Relaxed surfaces of As2Te2O9 (R-3c)

Miller indices refer to the conventional cell with roughly a = 4.8 Å, c = 42.6 Å. A slab's termination, or an adsorbate's site, needn't be the most stable one. Unless it was free, the lattice is the bulk crystal's, which may come from another functional.

A (0001) slab (8 As, 36 O and 8 Te atoms), relaxed in r2SCAN:
52
Lattice="4.926 0 0 0 8.5322 0 0 0 29.7546" pbc="T T F"
As 0 0.001 7.985
As 2.463 4.267 7.985
O 1.586 0.146 8.784
O 4.008 1.301 8.785
O 1.796 2.821 8.785
O 4.049 4.412 8.784
O 1.545 5.567 8.785
O 4.259 7.087 8.785
Te 2.463 1.422 9.919
Te 0 5.689 9.919
O 3.175 0.038 11.041
O 0.908 1.498 11.04
O 3.306 2.731 11.041
O 0.712 4.304 11.041
O 3.371 5.764 11.04
O 0.843 6.997 11.041
Te 0 2.844 12.097
Te 2.463 7.11 12.097
O 1.51 0.225 13.844
O 3.976 1.195 13.844
O 1.903 2.846 13.844
O 3.973 4.492 13.844
O 1.513 5.461 13.844
O 4.366 7.112 13.844
As 0 0 14.878
As 2.463 1.422 14.876
As 2.463 4.266 14.878
As 0 5.688 14.876
O 3.413 0.227 15.911
O 0.953 1.197 15.911
O 3.023 2.842 15.911
O 0.95 4.493 15.911
O 3.416 5.463 15.911
O 0.56 7.108 15.911
Te 0 2.844 17.658
Te 2.463 7.11 17.658
O 4.214 1.384 18.714
O 1.62 2.957 18.714
O 4.018 4.19 18.714
O 1.751 5.65 18.714
O 4.083 7.223 18.714
O 1.555 8.456 18.714
Te 0 0 19.836
Te 2.463 4.266 19.836
O 3.381 0.121 20.97
O 0.877 1.276 20.971
O 3.13 2.867 20.97
O 0.918 4.387 20.97
O 3.34 5.542 20.971
O 0.667 7.133 20.97
As 2.463 1.421 21.769
As 0 5.688 21.769

A (0001) slab (4 As, 18 O and 4 Te atoms), relaxed in r2SCAN with the first 13 atoms held:
26
Lattice="4.926 0 0 -2.463 4.2661 0 0 0 28.009" pbc="T T F"
O 0.559 1.423 11.063
O -1.51 3.071 11.063
O 0.952 4.039 11.063
As 0 0 12.098
As 0 2.844 12.096
O -0.559 1.421 13.131
O 1.511 3.071 13.131
O -0.953 4.039 13.131
Te 2.463 1.422 14.878
O 3.193 0 15.971
O 0.867 1.501 15.971
O -1.596 2.765 15.971
Te 0 2.844 17.064
Te 0 0 7.198
O 1.613 0.061 8.24
O 4.067 1.366 8.24
O 1.71 2.839 8.24
Te 2.463 1.422 9.426
O 1.54 0.166 18.385
O 4.012 1.251 18.385
O 1.837 2.849 18.385
As 0 0 19.538
As 2.463 1.422 19.544
O 3.399 0.199 20.426
O 0.936 1.223 20.426
O 3.054 2.844 20.426
